Relaxed surfaces of ORb4 (I4/mmm)

Miller indices refer to the conventional cell with roughly a = 5.7 Å, c = 16.0 Å. A slab's termination, or an adsorbate's site, needn't be the most stable one. Unless it was free, the lattice is the bulk crystal's, which may come from another functional.

A (001) slab (2 O and 8 Rb atoms), relaxed in r2SCAN+rVV10:
10
Lattice="5.7239 0 0 0 5.7239 0 0 0 29.3341" pbc="T T F"
Rb 0 0 7.955
O 0 0 10.586
Rb 2.862 0 10.669
Rb 0 2.862 10.669
Rb 0 0 13.288
Rb 2.862 2.862 16.047
Rb 2.862 0 18.665
Rb 0 2.862 18.665
O 2.862 2.862 18.748
Rb 2.862 2.862 21.379

A (101) slab (3 O and 12 Rb atoms), relaxed in r2SCAN+rVV10 with the first 5 atoms held:
15
Lattice="5.7239 0 0 -2.8619 8.5899 0 0 0 30.2809" pbc="T T F"
Rb 2.862 2.261 13.347
Rb 0 4.776 14.236
O 2.862 4.776 14.236
Rb 2.862 7.291 15.124
Rb 2.862 3.822 16.934
Rb 2.862 5.32 7.361
Rb 0 1.104 9.17
O 2.862 7.099 9.167
Rb 0 7.204 9.309
Rb 2.862 5.745 11.499
Rb 2.862 0.235 18.511
Rb 0 2.752 19.503
O 2.862 2.678 19.71
Rb 2.862 5.202 20.688
Rb 2.862 1.471 22.079

A (105) slab (6 O and 24 Rb atoms), relaxed in r2SCAN+rVV10 with the first 19 atoms held:
30
Lattice="5.7239 0 0 -2.8619 16.4427 0 0 0 34.6398" pbc="T T F"
Rb 0 9.293 12.593
O 0 2.997 13.091
Rb 2.862 2.997 13.091
Rb 2.862 13.145 13.589
Rb 0 0.507 14.501
Rb 0 4.311 15.412
Rb 0 14.459 15.91
O 2.862 14.459 15.91
Rb 2.862 8.163 16.408
Rb 2.862 11.968 17.32
Rb 2.862 15.772 18.232
Rb 0 9.477 18.73
O 2.862 9.477 18.73
Rb 2.862 3.182 19.227
Rb 2.862 6.987 20.139
Rb 2.862 10.791 21.051
Rb 0 4.496 21.549
O 2.862 4.496 21.549
Rb 0 14.643 22.047
Rb 0 6.836 8.094
Rb 2.862 8.301 10.3
O 0 7.82 10.436
Rb 0 1.726 10.764
Rb 0 5.513 11.781
Rb 2.862 1.991 22.843
Rb 2.862 5.791 23.878
Rb 2.862 16.029 24.293
O 0 15.915 24.447
Rb 0 13.55 25.689
Rb 2.862 0.998 26.616

A (103) slab (4 O and 16 Rb atoms), relaxed in r2SCAN+rVV10 with the first 7 atoms held:
20
Lattice="5.7239 0 0 -2.8619 11.803 0 0 0 31.5872" pbc="T T F"
O 0 6.951 13.818
Rb 2.862 6.951 13.818
Rb 0 0.957 15.805
Rb 0 4.869 15.782
Rb 0 8.782 15.759
O 0 2.787 17.746
Rb 2.862 2.787 17.746
Rb 0 9.243 8.093
Rb 2.862 11.14 9.859
O 0 10.909 10.02
Rb 2.862 1.47 11.12
Rb 0 5.397 11.707
Rb 0 9.354 12.166
Rb 2.862 8.539 19.451
Rb 0 0.613 19.558
Rb 0 4.502 19.815
Rb 0 10.301 21.412
O 2.862 10.243 21.586
Rb 2.862 8.149 23.248
Rb 0 0.342 23.437

A (100) slab (5 O and 20 Rb atoms), relaxed in r2SCAN+rVV10:
25
Lattice="5.7239 0 0 0 16.1981 0 0 0 27.3478" pbc="T T F"
Rb 2.862 5.602 7.408
Rb 2.862 10.596 7.408
Rb 0 0 8.044
Rb 0 8.099 8.055
O 2.862 8.099 8.097
O 0 0 10.716
Rb 0 2.72 10.798
Rb 2.862 8.099 10.797
Rb 0 13.478 10.798
Rb 2.862 0 10.895
Rb 0 0 13.674
Rb 2.862 5.439 13.674
Rb 0 8.099 13.674
O 2.862 8.099 13.674
Rb 2.862 10.759 13.674
Rb 2.862 0 16.453
O 0 0 16.632
Rb 0 2.72 16.55
Rb 2.862 8.099 16.551
Rb 0 13.478 16.55
Rb 0 0 19.304
Rb 0 8.099 19.293
O 2.862 8.099 19.25
Rb 2.862 5.602 19.94
Rb 2.862 10.596 19.94

A (110) slab (4 O and 16 Rb atoms), relaxed in r2SCAN+rVV10 with the first 8 atoms held:
20
Lattice="8.0948 0 0 -4.0474 8.0991 0 0 0 32.0896" pbc="T T F"
O 4.047 0 14.021
Rb 4.047 2.668 14.021
Rb 0 5.432 14.021
Rb 2.024 0 16.045
Rb 6.071 0 16.045
O 0 0 18.069
Rb 0 2.668 18.069
Rb 4.047 5.432 18.069
Rb 2.15 0 8.404
Rb -0.731 2.375 9.42
Rb 3.317 5.725 9.42
O 0.118 0 10.053
Rb 6.008 0 11.987
Rb 1.826 0 12.151
Rb 5.874 0 19.939
Rb 1.961 0 20.102
O 4.165 0 22.037
Rb 3.317 2.375 22.669
Rb -0.731 5.725 22.669
Rb 6.197 0 23.686

A (213) slab (12 O and 48 Rb atoms), relaxed in r2SCAN+rVV10 with the first 26 atoms held:
60
Lattice="12.799 0 0 -2.5598 17.9263 0 0 0 29.7782" pbc="T T F"
Rb 5.12 1.976 12.562
Rb 2.56 4.935 12.576
Rb 0 7.893 12.59
Rb 3.84 10.939 12.562
Rb 1.28 13.898 12.576
Rb -1.28 16.856 12.59
O 0 5.483 13.733
Rb 6.4 5.483 13.733
O -1.28 14.446 13.733
Rb 5.12 14.446 13.733
Rb 8.959 0.027 14.903
Rb 0 3.073 14.875
Rb 10.239 6.031 14.889
Rb 7.679 8.99 14.903
Rb -1.28 12.036 14.875
Rb 8.959 14.994 14.889
Rb 1.28 6.58 16.046
O 7.679 6.58 16.046
Rb 0 15.543 16.046
O 6.4 15.543 16.046
Rb 3.84 1.123 17.216
Rb 7.679 4.169 17.188
Rb 5.12 7.128 17.202
Rb 2.56 10.086 17.216
Rb 6.4 13.132 17.188
Rb 3.84 16.091 17.202
Rb 10.05 4.53 7.443
Rb 9.632 13.956 7.667
Rb -0.142 1.837 8.636
Rb 4.255 3.264 9.116
Rb 9.351 9.897 9.315
Rb 2.256 11.828 9.269
O 10.382 2.951 9.4
O 8.832 12.364 9.381
Rb 9.531 0.559 9.999
Rb 6.327 12.682 9.99
Rb 3.508 15.529 9.982
Rb 5.199 6.831 10.239
Rb 7.934 3.914 10.533
O 3.573 13.167 11.142
O 5.222 4.379 11.318
Rb 11.61 4.336 11.398
Rb 10.136 13.192 11.51
Rb 9.063 7.834 18.268
Rb 7.589 16.689 18.381
O 1.177 16.647 18.46
O 2.826 7.859 18.636
Rb -1.535 17.112 19.245
Rb 1.201 14.195 19.539
Rb 12.228 2.541 19.779
Rb 2.892 5.497 19.796
Rb 0.073 8.344 19.788
O 11.376 0.148 20.378
O 10.366 8.662 20.397
Rb 4.143 9.198 20.509
Rb 9.848 11.128 20.463
Rb 2.144 17.762 20.662
Rb 9.101 1.263 21.142
Rb 9.566 7.07 22.111
Rb 9.149 16.496 22.336

A (102) slab (6 O and 24 Rb atoms), relaxed in r2SCAN+rVV10 with the first 15 atoms held:
30
Lattice="5.7239 0 0 0 19.8351 0 0 0 31.4626" pbc="T T F"
Rb 0 7.746 12.624
Rb 2.862 3.837 13.366
Rb 2.862 0.007 14.164
O 0 9.925 14.164
Rb 2.862 9.925 14.164
Rb 2.862 16.012 14.962
Rb 0 12.103 15.703
Rb 0 8.273 16.501
Rb 0 18.19 16.501
O 2.862 18.19 16.501
Rb 0 4.443 17.299
Rb 2.862 0.534 18.041
O 0 6.621 18.838
Rb 2.862 6.621 18.838
Rb 2.862 16.539 18.838
Rb 0 11.857 7.779
O 0 13.362 9.802
Rb 2.862 13.526 9.845
Rb 2.862 0.163 9.964
Rb 0 15.86 10.525
Rb 0 1.851 11.869
Rb 0 11.732 11.924
O 2.862 1.625 12.045
Rb 2.862 12.706 19.376
Rb 0 8.833 20.417
Rb 0 4.936 20.991
Rb 0 14.767 21.012
O 2.862 14.763 21.18
Rb 2.862 16.958 22.673
Rb 2.862 13 23.19

A (112) slab (4 O and 16 Rb atoms), relaxed in r2SCAN+rVV10 with the first 6 atoms held:
20
Lattice="8.0948 0 0 0 9.0541 0 0 0 30.382" pbc="T T F"
O 4.047 7.245 13.381
Rb 4.047 0.577 14.573
Rb 2.024 6.34 15.191
Rb 6.071 6.34 15.191
Rb 0 3.049 15.809
O 0 5.435 17.001
Rb 7.529 7.525 8.18
Rb 2.235 1.259 8.566
O 0.213 0.195 9.874
Rb 7.329 2.527 10.454
Rb 6.057 8.173 11.618
Rb 1.854 8.251 11.743
Rb 3.848 4.947 12.076
Rb 7.895 7.733 18.306
Rb 5.901 4.429 18.639
Rb 2.01 4.507 18.764
Rb 3.281 1.1 19.927
O 4.261 3.432 20.507
Rb 6.283 2.367 21.816
Rb 3.481 5.155 22.202

A (211) slab (6 O and 24 Rb atoms), relaxed in r2SCAN+rVV10 with the first 12 atoms held:
30
Lattice="9.0541 0 0 3.6262 11.5911 0 0 0 30.2227" pbc="T T F"
Rb 11.776 11.167 12.159
Rb 10.294 7.647 13.007
Rb 6.34 2.969 13.423
O 3.626 8.765 13.423
Rb 6.012 9.882 13.84
Rb 4.531 6.362 14.687
Rb 3.049 2.841 15.535
O 5.435 3.959 15.952
Rb 11.776 9.754 15.952
Rb 7.822 5.076 16.368
Rb 6.34 1.556 17.216
Rb 8.485 9.626 18.064
Rb 3.578 5.749 7.549
Rb 7.167 8.361 7.901
Rb 8.58 1.095 8.538
O 5.576 6.623 8.75
Rb 7.046 4.74 9.729
Rb 5.043 1.155 10.228
O 7.524 1.989 10.806
Rb 4.445 7.81 10.81
Rb 9.854 3.047 11.585
Rb 4.572 4.91 18.52
O 10.901 10.714 18.58
Rb 0.634 0.308 18.942
Rb 2.754 8.171 19.457
O 3.538 5.881 20.88
Rb 10.026 5.261 21.02
Rb 10.084 11.473 20.98
Rb 5.404 7.359 21.929
Rb 4.194 3.713 22.157

A (116) slab (6 O and 24 Rb atoms), relaxed in r2SCAN+rVV10 with the first 18 atoms held:
30
Lattice="8.0948 0 0 0 14.5955 0 0 0 31.5679" pbc="T T F"
Rb 0 0.774 12.442
O 4.047 5.621 12.415
Rb 0 10.469 12.388
Rb 2.024 3.938 13.538
Rb 6.071 3.938 13.538
Rb 4.047 7.101 14.634
O 0 2.254 14.661
Rb 4.047 12.002 14.688
Rb 2.024 0.571 15.784
Rb 6.071 0.571 15.784
Rb 0 3.734 16.88
Rb 0 8.635 16.934
O 4.047 13.483 16.907
Rb 2.024 11.799 18.03
Rb 6.071 11.799 18.03
Rb 4.047 0.367 19.126
Rb 4.047 5.268 19.18
O 0 10.115 19.153
Rb 0 9.599 8.272
Rb 4.047 4.014 10.306
O 0 8.756 10.552
Rb 2.077 7.281 11.103
Rb 6.018 7.281 11.103
Rb 1.994 8.424 20.186
Rb 6.101 8.424 20.186
Rb 0 11.613 21.366
O 4.047 6.667 21.525
Rb 2.119 5.097 22.474
Rb 5.976 5.097 22.474
Rb 4.047 8.449 23.497

A (114) slab (6 O and 24 Rb atoms), relaxed in r2SCAN+rVV10 with the first 16 atoms held:
30
Lattice="8.0948 0 0 4.0474 11.4508 0 0 0 33.985" pbc="T T F"
O 4.047 8.596 12.698
Rb 8.095 3.848 13.675
Rb 6.071 7.165 14.13
Rb 10.119 7.165 14.13
Rb 4.047 10.482 14.584
O 8.095 5.734 15.561
Rb 4.047 0.987 16.538
Rb 2.024 4.304 16.992
Rb 6.071 4.304 16.992
Rb 8.095 7.621 17.447
O 4.047 2.873 18.424
Rb 4.047 9.576 19.401
Rb 2.024 1.443 19.855
Rb 6.071 1.443 19.855
Rb 4.047 4.76 20.31
O 8.095 0.012 21.287
Rb 8.095 9.38 8.013
Rb 4.049 1.976 9.914
O 8.095 10.916 9.945
Rb 4.047 6.872 10.752
Rb 6.045 10.333 11.444
Rb 10.145 10.333 11.445
Rb 8.094 6.8 21.839
Rb 6.036 10.004 22.644
Rb 10.154 10.004 22.644
Rb 8.094 1.891 23.221
O 8.095 8.371 24.096
Rb 6.176 6.844 25.154
Rb 10.015 6.845 25.152
Rb 8.096 10.284 25.941

A (113) slab (7 O and 28 Rb atoms), relaxed in r2SCAN+rVV10 with the first 15 atoms held:
35
Lattice="8.0948 0 0 4.0474 20.2438 0 0 0 28.8349" pbc="T T F"
Rb 2.024 0.411 12.789
Rb 6.071 0.411 12.789
Rb 4.047 3.76 12.769
O 4.047 10.533 12.789
Rb 4.047 17.307 12.808
Rb 8.095 5.971 14.427
Rb 2.024 9.32 14.408
Rb 6.071 9.32 14.408
Rb 4.047 12.668 14.388
O 4.047 19.441 14.408
Rb 8.095 1.332 16.008
O 8.095 8.106 16.027
Rb 8.095 14.879 16.046
Rb 6.071 18.228 16.027
Rb 10.119 18.228 16.027
Rb 8.095 11.475 7.774
Rb 4.047 1.156 9.214
O 8.095 12.806 9.836
Rb 8.095 15.324 10.022
Rb 4.047 8.592 11.068
Rb 6.051 12.077 11.278
Rb 10.139 12.077 11.278
O 4.047 1.541 11.617
Rb 4.047 3.582 17.23
Rb 1.993 6.857 17.567
Rb 6.102 6.857 17.567
Rb 8.095 10.223 17.708
O 8.095 16.934 17.826
O 4.047 5.474 19.231
Rb 6.165 15.71 19.196
Rb 10.025 15.71 19.196
Rb 8.095 19.196 19.307
Rb 2.131 4.124 20.506
Rb 5.964 4.124 20.506
Rb 4.047 7.636 20.78
